Relaxed structures: R-3m NaHoS2(0001) on I-42d CuGaSe2(101)

8 cells of NaHoS2(0001) on 3 of CuGaSe2(101), with [1-100] along [11-1]; the film is strained by −0.2% and −2.8% in the plane and +1.3% along its normal. The learned potential PET-MAD placed the film on the substrate, for up to three pairs of terminations. DFT then relaxed up to 6 Å on each side of the interface, with the rest of the substrate held and the rest of the film rigid, and the same atoms of each slab alone.

The interface (30 Cu, 30 Ga, 24 Ho, 24 Na, 48 S and 60 Se atoms), relaxed in r2SCAN+rVV10:
216
Lattice="-2.7971 6.1885 0 -13.9858 -6.1885 0 0 0 60.48" pbc="T T F"
Se -15.368 -0.883 7.665
Se -9.774 -0.883 7.665
Se -4.179 -0.883 7.665
Se -12.672 -3.274 8.676
Se -9.874 2.914 8.676
Se -4.28 2.914 8.676
Ga -14.379 0.838 8.854
Ga -8.784 0.838 8.854
Ga -3.19 0.838 8.854
Ga -11.201 -1.532 9.45
Ga -5.606 -1.532 9.45
Ga -2.809 4.657 9.45
Se -12.502 0.423 10.229
Se -6.907 0.423 10.229
Se -1.313 0.423 10.229
Cu -13.873 -3.852 10.67
Cu -11.076 2.336 10.67
Cu -5.482 2.336 10.67
Se -15.382 -2.083 11.367
Se -9.787 -2.083 11.367
Se -6.99 4.105 11.367
Cu -14.018 -0.21 11.982
Cu -8.424 -0.21 11.982
Cu -2.829 -0.21 11.982
Se -12.592 -4.522 12.601
Se -9.795 1.666 12.601
Se -4.201 1.666 12.601
Ga -11.189 -2.662 13.242
Ga -8.392 3.527 13.242
Ga -2.797 3.527 13.242
Se -12.609 -0.798 13.866
Se -7.015 -0.798 13.866
Se -4.217 5.39 13.866
Ga -13.986 -5.124 14.489
Ga -11.189 1.065 14.489
Ga -5.594 1.065 14.489
Se -9.79 -3.251 15.132
Se -6.993 2.938 15.132
Se -1.399 2.938 15.132
Cu -13.986 -1.397 15.737
Cu -8.392 -1.397 15.737
Cu -5.594 4.791 15.737
Se -15.363 0.466 16.361
Se -9.768 0.466 16.361
Se -4.174 0.466 16.361
Cu -11.189 -3.859 16.984
Cu -8.392 2.329 16.984
Cu -2.797 2.329 16.984
Se -12.587 -2.006 17.589
Se -6.993 -2.006 17.589
Se -4.196 4.183 17.589
Ga -11.189 -0.133 18.232
Ga -5.594 -0.133 18.232
Ga -2.797 6.055 18.232
Se -12.609 1.73 18.856
Se -7.014 1.73 18.856
Se -1.42 1.73 18.856
Ga -13.986 -2.595 19.48
Ga -8.392 -2.595 19.48
Ga -5.594 3.593 19.48
Se -15.384 -0.722 20.123
Se -9.79 -0.722 20.123
Se -4.196 -0.722 20.123
Cu -13.986 1.131 20.727
Cu -8.392 1.131 20.727
Cu -2.797 1.131 20.727
Se -12.566 -3.194 21.351
Se -9.768 2.994 21.351
Se -4.174 2.994 21.351
Cu -11.189 -1.331 21.975
Cu -5.594 -1.331 21.975
Cu -2.797 4.858 21.975
Se -12.587 0.523 22.579
Se -6.993 0.523 22.579
Se -1.399 0.523 22.579
Ga -13.986 -3.793 23.222
Ga -11.189 2.396 23.222
Ga -5.594 2.396 23.222
Se -15.406 -1.93 23.846
Se -9.812 -1.93 23.846
Se -7.014 4.259 23.846
Ga -13.986 -0.066 24.47
Ga -8.392 -0.066 24.47
Ga -2.797 -0.066 24.47
Se -12.587 -4.382 25.113
Se -9.79 1.806 25.113
Se -4.196 1.806 25.113
Cu -11.189 -2.529 25.717
Cu -8.392 3.66 25.717
Cu -2.797 3.66 25.717
Se -12.566 -0.665 26.341
Se -6.971 -0.665 26.341
Se -4.174 5.523 26.341
Cu -11.223 1.216 26.935
Cu -13.928 -5.027 27.008
Cu -5.595 1.185 26.967
Se -15.336 -3.156 27.547
Se -6.993 3.05 27.538
Se -9.796 -3.125 27.561
Ga -13.942 -1.304 28.234
Ga -8.365 -1.299 28.232
Ga -5.593 4.907 28.187
Se -9.812 0.591 28.75
Se -4.145 0.622 28.787
Se -15.262 0.642 28.852
Ga -8.484 2.53 29.393
Ga -2.636 2.411 29.511
Ga -10.913 -3.755 29.637
Se -4.02 4.397 30.03
Se -12.454 -1.838 30.126
Cu -5.959 0.174 30.135
Se -7.09 -1.888 30.168
Cu -0.225 0.458 30.349
Cu -11.48 0.428 30.359
Cu -5.716 3.089 30.698
Cu -13.975 -3.211 31.113
Se -7.336 1.68 31.306
Se -1.754 1.669 31.61
Se -9.841 -4.248 31.655
Na -12.876 -0.645 33.191
Na -9.294 0.878 33.259
Na -2.363 4.012 33.346
Na -5.784 2.447 33.527
Cu -9.643 -3.104 34.209
S -7.459 -3.3 34.84
S -10.562 -1.04 34.75
S -14.07 -2.48 34.855
S -0.427 -0.184 34.918
S -7.107 0.583 34.927
S -13.724 1.343 34.913
S -3.584 2.158 34.928
S -3.945 -1.726 34.954
Ho -11.888 -2.805 36.4
Ho -8.337 -1.241 36.405
Ho -15.03 -0.465 36.438
Ho -4.855 0.304 36.409
Ho -11.509 1.072 36.438
Ho -1.362 1.847 36.378
Ho -8.003 2.65 36.439
Ho -4.526 4.215 36.453
S -13.138 -4.586 37.945
S -9.643 -3.068 37.917
S -12.766 -0.755 37.937
S -9.305 0.783 37.934
S -6.169 -1.507 37.954
S -2.651 0.077 37.966
S -5.811 2.357 37.967
S -2.278 3.904 37.961
Na -14.072 -2.55 39.737
Na -10.575 -1.003 39.737
Na -7.079 0.545 39.737
Na -13.722 1.318 39.737
Na -3.582 2.092 39.737
Na -10.226 2.865 39.737
Na -6.729 4.412 39.737
Na -3.233 5.959 39.737
S -11.858 -2.796 41.522
S -8.362 -1.249 41.522
S -15.005 -0.476 41.522
S -4.865 0.298 41.522
S -11.509 1.071 41.522
S -1.369 1.845 41.522
S -8.012 2.618 41.522
S -4.516 4.166 41.522
Ho -13.14 -4.612 43.054
Ho -9.644 -3.065 43.054
Ho -6.147 -1.518 43.054
Ho -12.791 -0.745 43.054
Ho -2.651 0.029 43.054
Ho -9.294 0.802 43.054
Ho -5.798 2.35 43.054
Ho -2.301 3.897 43.054
S -14.071 -2.561 44.585
S -10.574 -1.014 44.585
S -7.078 0.533 44.585
S -13.721 1.307 44.585
S -3.581 2.081 44.585
S -10.225 2.854 44.585
S -6.728 4.401 44.585
S -3.232 5.948 44.585
Na -11.857 -2.808 46.37
Na -8.361 -1.261 46.37
Na -15.004 -0.487 46.37
Na -4.864 0.287 46.37
Na -11.508 1.06 46.37
Na -1.368 1.834 46.37
Na -8.011 2.607 46.37
Na -4.515 4.154 46.37
S -13.129 -4.639 48.156
S -9.632 -3.092 48.156
S -6.136 -1.545 48.156
S -12.798 -0.732 48.161
S -2.639 0.002 48.156
S -9.302 0.815 48.161
S -5.805 2.363 48.161
S -2.309 3.91 48.161
Ho -14.061 -2.588 49.676
Ho -10.565 -1.04 49.676
Ho -7.068 0.507 49.676
Ho -13.727 1.319 49.734
Ho -3.572 2.054 49.676
Ho -10.231 2.866 49.734
Ho -6.734 4.413 49.734
Ho -3.238 5.961 49.734
S -11.858 -2.84 51.232
S -8.361 -1.292 51.232
S -4.865 0.255 51.232
S -1.368 1.802 51.232
S -14.996 -0.529 51.278
S -11.499 1.019 51.278
S -8.003 2.566 51.278
S -4.506 4.113 51.278
Na -12.77 -0.829 52.657
Na -9.274 0.718 52.657
Na -5.777 2.265 52.657
Na -2.281 3.812 52.657

The strained slab of R-3m NaHoS2(0001) alone (24 Ho, 24 Na and 48 S atoms), relaxed in r2SCAN+rVV10:
96
Lattice="-2.7971 6.1885 0 -13.9858 -6.1885 0 0 0 33.6" pbc="T T F"
Na -12.785 -0.649 7.227
Na -9.288 0.897 7.226
Na -5.791 2.445 7.227
Na -2.295 3.991 7.227
S -14.053 -2.503 8.602
S -10.557 -0.956 8.602
S -7.06 0.591 8.601
S -3.564 2.138 8.602
S -10.203 2.91 8.649
S -13.7 1.363 8.65
S -6.706 4.457 8.65
S -3.21 6.004 8.65
Ho -11.826 -2.799 10.133
Ho -8.329 -1.252 10.131
Ho -4.833 0.295 10.132
Ho -1.336 1.842 10.132
Ho -14.99 -0.436 10.184
Ho -11.493 1.111 10.184
Ho -7.997 2.658 10.184
Ho -4.501 4.205 10.185
S -13.125 -4.578 11.687
S -9.628 -3.031 11.687
S -6.132 -1.484 11.687
S -12.757 -0.747 11.688
S -2.635 0.063 11.687
S -9.261 0.8 11.687
S -5.765 2.347 11.688
S -2.268 3.894 11.688
Na -14.048 -2.543 13.483
Na -10.552 -0.996 13.483
Na -7.055 0.552 13.483
Na -13.699 1.325 13.483
Na -3.559 2.099 13.483
Na -10.202 2.872 13.483
Na -6.706 4.419 13.483
Na -3.209 5.966 13.483
S -11.835 -2.789 15.268
S -8.339 -1.242 15.268
S -14.982 -0.469 15.268
S -4.842 0.305 15.268
S -11.486 1.078 15.268
S -1.346 1.852 15.268
S -7.989 2.626 15.268
S -4.493 4.173 15.268
Ho -13.117 -4.605 16.8
Ho -9.621 -3.058 16.8
Ho -6.124 -1.511 16.8
Ho -12.767 -0.737 16.8
Ho -2.628 0.036 16.8
Ho -9.271 0.81 16.8
Ho -5.774 2.357 16.8
Ho -2.278 3.904 16.8
S -14.047 -2.554 18.331
S -10.551 -1.006 18.331
S -7.054 0.541 18.331
S -13.698 1.314 18.331
S -3.558 2.088 18.331
S -10.201 2.861 18.331
S -6.705 4.408 18.331
S -3.208 5.955 18.331
Na -11.834 -2.8 20.116
Na -8.337 -1.253 20.116
Na -14.981 -0.48 20.116
Na -4.841 0.294 20.116
Na -11.484 1.067 20.116
Na -1.345 1.841 20.116
Na -7.988 2.614 20.116
Na -4.491 4.161 20.116
S -13.105 -4.632 21.902
S -9.609 -3.085 21.902
S -6.112 -1.538 21.902
S -12.775 -0.724 21.907
S -2.616 0.009 21.902
S -9.278 0.823 21.907
S -5.782 2.37 21.907
S -2.285 3.917 21.907
Ho -14.038 -2.58 23.422
Ho -10.542 -1.033 23.422
Ho -7.045 0.514 23.422
Ho -3.549 2.061 23.422
Ho -13.704 1.326 23.48
Ho -10.208 2.873 23.48
Ho -6.711 4.42 23.48
Ho -3.215 5.968 23.48
S -11.834 -2.832 24.978
S -8.338 -1.285 24.978
S -14.972 -0.521 25.024
S -4.841 0.262 24.978
S -11.476 1.026 25.024
S -1.345 1.809 24.978
S -7.979 2.573 25.024
S -4.483 4.12 25.024
Na -12.747 -0.822 26.403
Na -9.25 0.725 26.403
Na -5.754 2.272 26.403
Na -2.257 3.819 26.403

The interface (30 Cu, 30 Ga, 24 Ho, 24 Na, 48 S and 60 Se atoms), relaxed in r2SCAN+rVV10:
216
Lattice="-2.7971 6.1885 0 -13.9858 -6.1885 0 0 0 60.48" pbc="T T F"
Se -12.968 1.667 7.644
Se -7.374 1.667 7.644
Se -1.78 1.667 7.644
Cu -14.066 -5.806 8.334
Cu -11.269 0.382 8.334
Cu -5.675 0.382 8.334
Cu -14.308 -3.24 8.929
Cu -8.714 -3.24 8.929
Cu -5.917 2.949 8.929
Se -15.28 -0.962 9.226
Se -9.686 -0.962 9.226
Se -4.092 -0.962 9.226
Ga -13.901 1.01 9.735
Ga -8.307 1.01 9.735
Ga -2.712 1.01 9.735
Se -12.566 -3.348 10.48
Se -9.768 2.841 10.48
Se -4.174 2.84 10.48
Ga -11.184 -1.436 11.077
Ga -5.59 -1.436 11.077
Ga -2.793 4.752 11.077
Se -12.591 0.419 11.715
Se -6.996 0.419 11.715
Se -1.402 0.419 11.715
Cu -13.991 -3.923 12.319
Cu -11.194 2.265 12.319
Cu -5.6 2.265 12.319
Se -15.363 -2.063 12.942
Se -9.768 -2.063 12.942
Se -6.971 4.126 12.942
Cu -13.986 -0.2 13.566
Cu -8.392 -0.199 13.566
Cu -2.797 -0.199 13.566
Se -12.587 -4.535 14.17
Se -9.79 1.654 14.17
Se -4.196 1.654 14.17
Ga -11.189 -2.662 14.813
Ga -8.392 3.527 14.813
Ga -2.797 3.527 14.813
Se -12.609 -0.798 15.437
Se -7.015 -0.798 15.437
Se -4.217 5.39 15.437
Ga -13.986 -5.124 16.061
Ga -11.189 1.065 16.061
Ga -5.594 1.065 16.061
Se -9.79 -3.251 16.704
Se -6.993 2.938 16.704
Se -1.399 2.938 16.704
Cu -13.986 -1.397 17.308
Cu -8.392 -1.397 17.308
Cu -5.594 4.791 17.308
Se -15.363 0.466 17.932
Se -9.768 0.466 17.932
Se -4.174 0.466 17.932
Cu -11.189 -3.859 18.556
Cu -8.392 2.329 18.556
Cu -2.797 2.329 18.556
Se -12.587 -2.006 19.161
Se -6.993 -2.006 19.161
Se -4.196 4.183 19.161
Ga -11.189 -0.133 19.804
Ga -5.594 -0.133 19.804
Ga -2.797 6.055 19.804
Se -12.609 1.73 20.427
Se -7.014 1.73 20.427
Se -1.42 1.73 20.427
Ga -13.986 -2.595 21.051
Ga -8.392 -2.595 21.051
Ga -5.594 3.593 21.051
Se -15.384 -0.722 21.694
Se -9.79 -0.722 21.694
Se -4.196 -0.722 21.694
Cu -13.986 1.131 22.299
Cu -8.392 1.131 22.299
Cu -2.797 1.131 22.299
Se -12.566 -3.194 22.923
Se -9.768 2.994 22.923
Se -4.174 2.994 22.923
Cu -11.189 -1.331 23.546
Cu -5.594 -1.331 23.546
Cu -2.797 4.858 23.546
Se -12.587 0.523 24.151
Se -6.993 0.523 24.151
Se -1.399 0.523 24.151
Ga -13.986 -3.793 24.794
Ga -11.189 2.396 24.794
Ga -5.594 2.396 24.794
Se -15.406 -1.93 25.418
Se -9.812 -1.93 25.418
Se -7.014 4.259 25.418
Ga -13.986 -0.066 26.041
Ga -8.392 -0.066 26.041
Ga -2.797 -0.066 26.041
Se -12.606 -4.403 26.696
Se -9.784 1.794 26.688
Se -4.184 1.806 26.697
Cu -11.212 -2.54 27.309
Cu -8.388 3.654 27.299
Cu -2.795 3.677 27.32
Se -12.591 -0.67 27.924
Se -6.94 -0.632 27.882
Se -4.191 5.537 27.941
Cu -13.905 -5.043 28.639
Cu -11.048 1.057 28.605
Cu -5.473 1.15 28.636
Se -9.644 -3.189 28.988
Se -15.319 -3.137 29.119
Se -6.904 3.041 29.07
Ga -8.405 -1.19 29.716
Ga -13.979 -1.196 29.87
Ga -2.769 -1.21 29.883
Ga -11.585 -3.519 30.267
Ga -8.75 2.522 30.438
Ga -3.192 2.665 30.534
Se -9.88 0.479 30.606
Se -4.257 0.549 30.623
Se -15.439 0.578 30.601
Se -7.063 -1.94 31.521
Se -12.49 -1.849 31.608
Se -4.322 4.252 31.768
Na -12.584 -4.062 33.622
Na -9.03 -2.48 33.621
Na -5.481 -0.823 33.628
Na -2.019 0.598 33.612
S -10.316 -4.321 35.01
S -3.302 -1.218 35.048
S -2.953 2.643 35.034
S -13.806 -5.878 35.051
S -6.788 -2.75 35.058
S -13.454 -1.998 35.085
S -9.95 -0.447 35.058
S -6.46 1.124 35.08
Ho -10.872 1.585 36.54
Ho -14.736 -3.802 36.601
Ho -11.238 -2.247 36.59
Ho -7.745 -0.696 36.595
Ho -14.368 0.033 36.56
Ho -4.25 0.851 36.599
Ho -7.383 3.135 36.573
Ho -3.88 4.669 36.563
S -12.505 -4.102 38.107
S -9.012 -2.557 38.102
S -15.668 -1.757 38.11
S -5.512 -0.994 38.116
S -12.167 -0.2 38.104
S -2.018 0.539 38.108
S -8.681 1.344 38.114
S -5.17 2.891 38.117
Na -13.795 -5.901 39.897
Na -10.298 -4.354 39.897
Na -6.802 -2.807 39.897
Na -13.445 -2.033 39.897
Na -3.305 -1.259 39.897
Na -9.948 -0.486 39.897
Na -6.452 1.061 39.897
Na -2.956 2.608 39.897
S -14.728 -3.827 41.682
S -11.232 -2.28 41.682
S -7.735 -0.733 41.682
S -14.379 0.041 41.682
S -4.239 0.815 41.682
S -10.882 1.588 41.682
S -7.386 3.135 41.682
S -3.889 4.682 41.682
Ho -12.514 -4.096 43.213
Ho -9.017 -2.549 43.213
Ho -15.66 -1.775 43.213
Ho -5.521 -1.001 43.213
Ho -12.164 -0.228 43.213
Ho -2.024 0.546 43.213
Ho -8.668 1.319 43.213
Ho -5.171 2.866 43.213
S -13.794 -5.912 44.745
S -10.297 -4.365 44.745
S -6.801 -2.818 44.745
S -13.444 -2.044 44.745
S -3.304 -1.27 44.745
S -9.947 -0.497 44.745
S -6.451 1.05 44.745
S -2.955 2.597 44.745
Na -14.727 -3.838 46.53
Na -11.231 -2.291 46.53
Na -7.734 -0.744 46.53
Na -14.377 0.03 46.53
Na -4.238 0.803 46.53
Na -10.881 1.577 46.53
Na -7.384 3.124 46.53
Na -3.888 4.671 46.53
S -12.521 -4.083 48.321
S -9.025 -2.535 48.321
S -15.649 -1.802 48.316
S -5.528 -0.988 48.321
S -12.152 -0.255 48.316
S -2.032 0.559 48.321
S -8.656 1.292 48.316
S -5.159 2.839 48.316
Ho -13.784 -5.939 49.835
Ho -10.288 -4.391 49.835
Ho -6.791 -2.844 49.835
Ho -3.295 -1.297 49.835
Ho -13.45 -2.032 49.893
Ho -9.954 -0.485 49.893
Ho -6.457 1.062 49.893
Ho -2.961 2.609 49.893
S -14.719 -3.88 51.438
S -11.222 -2.333 51.438
S -7.726 -0.785 51.438
S -14.378 -0.002 51.392
S -4.229 0.762 51.438
S -10.881 1.545 51.392
S -7.385 3.092 51.392
S -3.888 4.639 51.392
Na -12.493 -4.18 52.817
Na -8.997 -2.633 52.817
Na -5.5 -1.086 52.817
Na -2.004 0.461 52.817
